Relaxed surfaces of Pb3Pd5 (Pmma)

Miller indices refer to the conventional cell with roughly a = 5.8 Å, b = 13.5 Å, c = 7.8 Å. A slab's termination, or an adsorbate's site, needn't be the most stable one. Unless it was free, the lattice is the bulk crystal's, which may come from another functional.

A (010) slab (12 Pb and 20 Pd atoms), relaxed in r2SCAN with the first 10 atoms held:
32
Lattice="5.757 0 0 0 7.835 0 0 0 25.6701" pbc="T T F"
Pb 4.318 0.957 11.712
Pb 1.439 6.878 11.712
Pd 0 3.917 11.815
Pd 2.878 3.917 11.815
Pd 0 0 13.949
Pd 2.878 0 13.949
Pb 1.439 2.512 13.949
Pd 4.318 2.542 13.949
Pd 1.439 5.293 13.949
Pb 4.318 5.323 13.949
Pb 4.318 1.475 6.997
Pb 1.439 6.36 6.997
Pd 1.439 1.37 7.245
Pd 4.318 6.465 7.245
Pd 0 3.917 7.557
Pd 2.878 3.917 7.557
Pd 0 0 9.38
Pd 2.878 0 9.38
Pd 4.318 2.558 9.61
Pd 1.439 5.277 9.61
Pb 1.439 2.481 9.758
Pb 4.318 5.354 9.758
Pd 0 3.917 16.142
Pd 2.878 3.917 16.142
Pb 4.318 1.019 16.168
Pb 1.439 6.816 16.168
Pd 0 0 18.26
Pd 2.878 0 18.26
Pd 4.318 2.649 18.282
Pd 1.439 5.186 18.282
Pb 1.439 2.426 18.383
Pb 4.318 5.409 18.383

A (010) slab (12 Pb and 20 Pd atoms), relaxed in r2SCAN with the first 10 atoms held:
32
Lattice="5.757 0 0 0 7.835 0 0 0 25.9436" pbc="T T F"
Pd 0 3.917 11.582
Pd 2.878 3.917 11.582
Pb 4.318 0.957 11.685
Pb 1.439 6.878 11.685
Pb 1.439 2.474 13.64
Pb 4.318 5.361 13.64
Pd 4.318 2.652 13.799
Pd 1.439 5.183 13.799
Pd 0 0 13.958
Pd 2.878 0 13.958
Pb 4.318 1.421 7.025
Pb 1.439 6.414 7.025
Pd 0 3.917 7.541
Pd 2.878 3.917 7.541
Pd 0 0 9.14
Pd 2.878 0 9.14
Pb 1.439 2.439 9.479
Pb 4.318 5.396 9.479
Pd 4.318 2.521 9.56
Pd 1.439 5.314 9.56
Pd 0 3.917 16.131
Pd 2.878 3.917 16.131
Pb 4.318 1.367 16.212
Pd 1.439 1.454 16.158
Pd 4.318 6.381 16.158
Pb 1.439 6.468 16.212
Pd 0 0 18.225
Pd 2.878 0 18.225
Pd 4.318 2.8 18.487
Pd 1.439 5.035 18.487
Pb 1.439 2.341 18.848
Pb 4.318 5.494 18.848

A (011) slab (24 Pb and 40 Pd atoms), relaxed in r2SCAN with the first 21 atoms held:
64
Lattice="5.757 0 0 0 15.5905 0 0 0 26.3126" pbc="T T F"
Pb 4.318 14.069 11.735
Pd 1.439 6.558 11.926
Pd 0 3.858 12.032
Pd 2.878 3.858 12.032
Pb 4.318 6.785 12
Pd 0 11.653 12.032
Pd 2.878 11.653 12.032
Pb 1.439 0.931 12.064
Pd 4.318 1.158 12.138
Pb 1.439 9.238 12.329
Pb 4.318 10.199 13.984
Pb 1.439 5.142 14.24
Pd 4.318 5.12 14.204
Pb 1.439 12.915 14.203
Pd 4.318 12.931 14.23
Pd 1.439 2.429 14.326
Pd 0 7.753 14.299
Pd 2.878 7.753 14.299
Pd 0 15.467 14.346
Pd 2.878 15.467 14.346
Pb 4.318 2.382 14.559
Pb 1.439 1.454 7.162
Pb 4.318 6.325 7.267
Pb 1.439 9.229 7.283
Pd 4.318 1.18 7.464
Pd 4.318 9.109 7.486
Pb 4.318 14.04 7.588
Pd 1.439 14.299 7.592
Pd 2.94 3.78 7.71
Pd 5.695 3.78 7.71
Pd 2.88 11.698 7.893
Pd 5.755 11.698 7.893
Pb 1.439 5.335 9.435
Pd 0.011 7.781 9.602
Pd 2.868 7.781 9.602
Pb 4.318 2.545 9.832
Pd 4.318 5.274 9.827
Pd 2.887 15.548 9.759
Pd 5.749 15.548 9.759
Pd 1.439 2.548 9.873
Pd 1.439 10.259 9.878
Pb 4.318 10.307 9.932
Pb 1.439 13.081 10.013
Pb 1.439 9.311 16.307
Pb 4.318 6.549 16.547
Pd 4.318 9.343 16.476
Pd 1.439 14.37 16.534
Pd 2.894 3.909 16.602
Pd 5.741 3.909 16.602
Pd 1.439 6.453 16.578
Pd 2.885 11.833 16.666
Pd 5.751 11.833 16.666
Pb 4.318 14.286 16.662
Pb 1.439 1.574 16.928
Pd 2.917 0.051 18.615
Pd 5.718 0.051 18.615
Pd 0.017 7.909 18.563
Pd 2.862 7.909 18.563
Pb 4.318 2.499 18.695
Pd 1.439 10.398 18.783
Pd 4.318 5.251 18.871
Pb 1.439 13.15 19.01
Pb 4.318 10.328 19.089
Pb 1.439 5.486 19.216

A (001) slab (24 Pb and 40 Pd atoms), relaxed in r2SCAN with the first 24 atoms held:
64
Lattice="5.757 0 0 0 13.4787 0 0 0 29.021" pbc="T T F"
Pd 0 2.134 12.533
Pd 2.878 2.134 12.533
Pd 0 6.739 12.533
Pd 2.878 6.739 12.533
Pd 0 11.345 12.533
Pd 2.878 11.345 12.533
Pd 1.439 4.352 13.798
Pd 1.439 9.127 13.798
Pd 1.439 0 13.908
Pb 4.318 0 13.938
Pb 4.318 4.193 13.976
Pb 4.318 9.286 13.976
Pd 4.318 6.739 15.045
Pb 1.439 6.739 15.087
Pb 1.439 2.238 15.493
Pb 1.439 11.241 15.493
Pd 0 0 16.45
Pd 2.878 0 16.45
Pd 0 4.511 16.45
Pd 2.878 4.511 16.45
Pd 0 8.968 16.45
Pd 2.878 8.968 16.45
Pb 4.318 2.238 17.407
Pb 4.318 11.241 17.407
Pb 1.439 6.739 7.198
Pd 4.318 6.739 7.442
Pb 1.439 2.34 7.655
Pb 1.439 11.139 7.655
Pd 0.005 4.573 8.644
Pd 2.874 4.573 8.644
Pd 0.005 8.906 8.644
Pd 2.874 8.906 8.644
Pd 0.07 0 8.682
Pd 2.808 0 8.682
Pb 4.318 2.241 9.366
Pb 4.318 11.238 9.366
Pd 1.439 6.739 10.051
Pb 4.318 6.739 10.091
Pb 1.439 4.153 11.048
Pb 1.439 9.326 11.048
Pb 1.439 0 11.122
Pd 4.318 0 11.15
Pd 4.318 4.252 11.261
Pd 4.318 9.226 11.261
Pb 4.318 6.739 17.826
Pd 1.439 6.739 17.869
Pb 1.439 4.105 18.893
Pb 1.439 9.373 18.893
Pb 1.439 0 18.965
Pd 4.318 0 19.04
Pd 4.318 4.34 19.098
Pd 4.318 9.139 19.098
Pd 2.889 2.19 20.45
Pd 5.747 2.19 20.45
Pd 2.884 6.739 20.39
Pd 5.751 6.739 20.39
Pd 2.889 11.289 20.45
Pd 5.747 11.289 20.45
Pd 1.439 4.564 21.478
Pd 1.439 8.915 21.478
Pd 1.439 0 21.61
Pb 4.318 0 21.817
Pb 4.318 4.563 21.82
Pb 4.318 8.915 21.82

A (021) slab (36 Pb and 60 Pd atoms), relaxed in r2SCAN with the first 40 atoms held:
96
Lattice="5.757 0 0 0 20.6694 0 0 0 29.7478" pbc="T T F"
Pb 1.439 15.241 11.431
Pb 1.439 19.811 12.002
Pd 4.318 19.842 12.239
Pd 0 5.94 12.319
Pd 2.878 5.94 12.319
Pd 1.439 12.707 12.4
Pb 4.318 12.738 12.636
Pd 1.439 17.34 13.236
Pb 4.318 17.308 13.208
Pd 0 10.301 13.256
Pd 2.878 10.301 13.256
Pb 1.439 3.755 13.392
Pd 1.439 1.091 13.889
Pb 4.318 1.33 13.885
Pb 1.439 7.844 13.957
Pd 4.318 7.867 13.977
Pd 0 14.821 14.009
Pd 2.878 14.821 14.009
Pb 4.318 5.206 14.64
Pd 0 19.244 14.874
Pd 2.878 19.244 14.874
Pb 1.439 12.613 15.108
Pd 0 2.998 15.739
Pd 2.878 2.998 15.739
Pd 1.439 9.952 15.771
Pb 4.318 9.975 15.791
Pb 1.439 16.49 15.863
Pd 4.318 16.728 15.859
Pb 4.318 14.064 16.356
Pb 1.439 0.512 16.54
Pd 4.318 0.48 16.512
Pd 0 7.518 16.492
Pd 2.878 7.518 16.492
Pb 1.439 5.081 17.111
Pd 4.318 5.113 17.348
Pd 0 11.88 17.429
Pd 2.878 11.88 17.429
Pd 1.439 18.647 17.509
Pb 4.318 18.678 17.746
Pb 4.318 2.578 18.317
Pd 1.375 6.991 7.417
Pb 4.253 6.956 7.449
Pb 4.307 11.454 7.979
Pd 1.428 11.442 8.232
Pb 1.628 18.085 8.166
Pb 1.187 2.269 8.341
Pd 2.82 4.712 8.375
Pd 5.652 4.731 8.392
Pb 4.402 15.435 8.607
Pd 4.024 2.071 8.846
Pd 5.721 8.993 8.848
Pd 1.525 15.431 8.775
Pd 2.849 8.976 8.853
Pb 4.743 20.045 9.372
Pd 2.03 20.53 9.392
Pd 0 13.196 9.856
Pd 2.9 13.175 9.853
Pb 1.415 6.668 10.021
Pd 0 17.609 10.482
Pd 2.922 17.755 10.637
Pd 1.445 3.888 10.695
Pd 4.318 10.778 10.722
Pb 4.329 3.992 10.759
Pb 1.435 10.527 10.758
Pd 0.07 1.447 11.125
Pb 4.298 8.121 11.187
Pd 4.285 15.22 11.387
Pd 2.951 1.615 11.475
Pd 0.073 16.204 18.273
Pd 1.407 2.6 18.361
Pb 1.42 9.699 18.561
Pd 2.948 16.372 18.623
Pd 1.439 7.042 19.025
Pb 4.313 7.293 18.99
Pb 1.451 13.828 18.989
Pd 0.043 0.065 19.11
Pd 4.323 13.932 19.053
Pd 2.879 0.21 19.266
Pb 4.293 11.152 19.726
Pd 0.022 4.645 19.895
Pd 2.878 4.624 19.892
Pd 4.909 17.959 20.356
Pb 1.864 18.444 20.376
Pd 2.843 8.826 20.9
Pd 5.728 8.844 20.895
Pd 1.146 15.748 20.902
Pd 4.404 2.389 20.973
Pb 1.523 2.384 21.141
Pd 2.773 13.088 21.356
Pd 5.699 13.107 21.373
Pb 4.065 15.55 21.407
Pd 4.307 6.378 21.516
Pb 4.506 20.404 21.582
Pb 1.428 6.365 21.768
Pd 4.253 10.829 22.331
Pb 1.375 10.864 22.299

A (012) slab (36 Pb and 60 Pd atoms), relaxed in r2SCAN with the first 39 atoms held:
96
Lattice="5.757 0 0 0 28.073 0 0 0 26.0433" pbc="T T F"
Pb 1.439 17.011 10.972
Pb 1.439 0.701 11.166
Pd 4.318 0.71 11.195
Pd 1.439 10.211 11.183
Pb 4.318 10.413 11.31
Pd 0 19.461 11.256
Pd 2.878 19.461 11.256
Pd 0 3.143 11.92
Pd 2.878 3.143 11.92
Pb 4.318 21.982 11.943
Pd 1.439 21.994 11.984
Pb 1.439 12.714 12.221
Pb 1.439 24.737 12.299
Pd 1.439 5.625 12.516
Pd 0 15.13 12.515
Pd 2.878 15.13 12.515
Pd 4.318 24.634 12.515
Pb 4.318 5.522 12.731
Pb 4.318 17.546 12.81
Pd 4.318 8.266 13.047
Pb 1.439 8.278 13.088
Pd 0 27.117 13.111
Pd 2.878 27.117 13.111
Pb 1.439 19.847 13.721
Pd 1.439 1.477 13.836
Pd 0 10.798 13.774
Pd 2.878 10.798 13.774
Pd 4.318 20.049 13.848
Pb 4.318 1.486 13.865
Pb 4.318 13.248 14.059
Pd 0 22.695 14.396
Pd 2.878 22.695 14.396
Pb 1.439 4.068 14.734
Pb 1.439 15.831 14.927
Pd 1.439 25.341 14.945
Pd 0 6.518 15.018
Pd 2.878 6.518 15.018
Pd 4.318 15.839 14.957
Pb 4.318 25.543 15.072
Pb 1.439 1.979 7.238
Pb 1.439 13.775 7.397
Pd 4.318 13.788 7.642
Pd 0.029 4.366 7.718
Pd 2.849 4.366 7.718
Pb 4.318 6.829 7.979
Pd 1.439 6.892 8.243
Pb 1.439 9.644 8.432
Pd 0.006 16.147 8.517
Pd 2.872 16.147 8.517
Pb 1.439 25.601 8.453
Pd 0.056 0.026 8.823
Pd 2.822 0.026 8.823
Pd 4.318 9.443 8.811
Pb 4.318 18.499 8.823
Pd 1.439 18.672 8.853
Pb 4.318 2.414 9.005
Pb 1.439 21.446 9.102
Pd 2.886 11.946 9.295
Pd 5.75 11.946 9.295
Pd 4.318 21.206 9.342
Pb 1.439 4.77 10.005
Pd 4.318 5.011 10.128
Pd 1.439 14.307 10.099
Pd 2.884 23.715 10.069
Pd 5.751 23.715 10.069
Pb 4.318 14.339 10.227
Pb 4.318 26.135 10.156
Pd 2.88 7.602 10.603
Pd 5.756 7.602 10.603
Pd 1.439 8.971 15.702
Pb 4.318 9.067 15.66
Pd 0.004 18.296 15.7
Pd 2.875 18.296 15.7
Pb 1.439 11.822 16.02
Pb 1.439 27.929 16.112
Pd 2.94 2.242 16.224
Pd 5.696 2.242 16.224
Pd 4.318 11.786 16.24
Pd 1.439 20.819 16.212
Pb 4.318 20.628 16.579
Pb 4.318 4.693 16.713
Pd 4.318 23.383 16.775
Pd 2.889 14.193 16.942
Pd 5.747 14.193 16.942
Pb 1.439 23.443 17.001
Pd 2.904 25.926 17.348
Pd 5.732 25.926 17.348
Pd 1.439 16.585 17.481
Pd 4.318 7.297 17.615
Pb 4.318 16.623 17.659
Pb 4.318 0.255 17.835
Pd 0.003 9.977 17.954
Pd 2.875 9.977 17.954
Pb 1.439 7.477 18.057
Pd 1.439 12.359 18.599
Pb 4.318 12.359 18.934
